Relaxed structures: Im-3m V(110) on P4/nmm TaMoN(001)

6 cells of V(110) on 4 of TaMoN(001), with [1-10] along [110]; the film is strained by +3.1% and −2.8% in the plane and −0.7% along its normal. The learned potential PET-MAD placed the film on the substrate, for up to three pairs of terminations. DFT then relaxed up to 6 Å on each side of the interface, with the rest of the substrate held and the rest of the film rigid, and the same atoms of each slab alone.

The interface (Mo16N16Ta16V36), relaxed in r2SCAN+rVV10:
84
Lattice="3.0719 3.0719 0 -6.1437 6.1437 0 0 0 40.32" pbc="T T F"
N -0.003 1.529 7.105
N -3.075 4.601 7.105
N -0.003 4.601 7.105
N -3.075 7.673 7.105
Ta -1.538 3.066 7.468
Ta 1.534 3.066 7.468
Ta -4.61 6.137 7.468
Ta -1.538 6.137 7.468
Mo -0.005 1.532 9.3
Mo -3.076 4.604 9.3
Mo -0.005 4.604 9.3
Mo -3.076 7.676 9.3
Mo -1.542 3.068 10.786
Mo 1.53 3.068 10.786
Mo -4.614 6.14 10.786
Mo -1.542 6.14 10.786
Ta 0 1.536 12.621
Ta -3.072 4.608 12.621
Ta 0 4.608 12.621
Ta -3.072 7.68 12.621
N -1.536 3.072 12.959
N 1.536 3.072 12.959
N -4.608 6.144 12.959
N -1.536 6.144 12.959
N 0 1.536 14.876
N -3.072 4.608 14.876
N 0 4.608 14.876
N -3.072 7.68 14.876
Ta -1.536 3.072 15.214
Ta 1.536 3.072 15.214
Ta -4.608 6.144 15.214
Ta -1.536 6.144 15.214
Mo 0 4.608 17.046
Mo 0.013 1.524 17.054
Mo -3.084 4.621 17.054
Mo -3.072 7.68 17.06
Mo -1.536 3.072 18.498
Mo 1.561 3.047 18.556
Mo -1.561 6.169 18.556
Mo -4.607 6.144 18.664
Ta 0.001 4.608 20.384
Ta -0.01 1.546 20.457
Ta -3.061 4.597 20.457
N -1.535 3.072 20.615
N 1.504 3.105 20.693
N -1.502 6.111 20.693
Ta -3.071 7.679 20.891
N -4.607 6.144 20.968
V -1.535 3.072 22.602
V 1.164 3.445 22.66
V -1.161 5.77 22.661
V 0.633 0.903 22.983
V -3.703 5.239 22.983
V -3.071 7.679 23.572
V 0.002 4.607 24.767
V -0.549 2.087 24.896
V -2.519 4.057 24.896
V 1.933 2.676 25.136
V -1.93 6.539 25.136
V -4.606 6.143 25.191
V -1.534 3.071 26.946
V 0.994 3.615 27.022
V -0.99 5.599 27.022
V 0.482 1.055 27.12
V -3.55 5.087 27.12
V -3.07 7.679 27.134
V -0.509 2.047 29.116
V 2.051 2.559 29.116
V -2.557 4.095 29.116
V 0.003 4.607 29.116
V -4.605 6.143 29.116
V -2.045 6.655 29.116
V 0.516 1.022 31.234
V -1.532 3.07 31.234
V 1.028 3.582 31.234
V -3.58 5.118 31.234
V -1.02 5.63 31.234
V -3.068 7.678 31.234
V -0.506 2.047 33.194
V 2.054 2.559 33.194
V -2.554 4.095 33.194
V 0.005 4.607 33.194
V -4.602 6.143 33.194
V -2.042 6.655 33.194

The strained slab of Im-3m V(110) alone (V36), relaxed in r2SCAN+rVV10:
36
Lattice="3.0719 3.0719 0 -6.1437 6.1437 0 0 0 24" pbc="T T F"
V 0.524 1.021 6.936
V -1.523 3.068 6.936
V 1.037 3.58 6.936
V -3.57 5.115 6.936
V -1.012 5.628 6.936
V -3.059 7.676 6.936
V -0.5 2.045 8.914
V 2.06 2.556 8.914
V -2.548 4.092 8.914
V 0.012 4.604 8.914
V -4.596 6.14 8.914
V -2.036 6.652 8.914
V 0.524 1.021 10.997
V -1.524 3.069 10.997
V 1.036 3.581 10.997
V -3.572 5.117 10.997
V -1.012 5.629 10.997
V -3.06 7.677 10.997
V -0.5 2.045 13.034
V 2.06 2.557 13.034
V -2.548 4.093 13.034
V 0.012 4.605 13.034
V -4.596 6.141 13.034
V -2.036 6.653 13.034
V 0.525 1.02 15.152
V -1.523 3.068 15.152
V 1.037 3.58 15.152
V -3.571 5.116 15.152
V -1.011 5.628 15.152
V -3.059 7.676 15.152
V -0.497 2.045 17.113
V 2.062 2.556 17.113
V -2.545 4.092 17.113
V 0.014 4.604 17.113
V -4.593 6.14 17.113
V -2.033 6.652 17.113
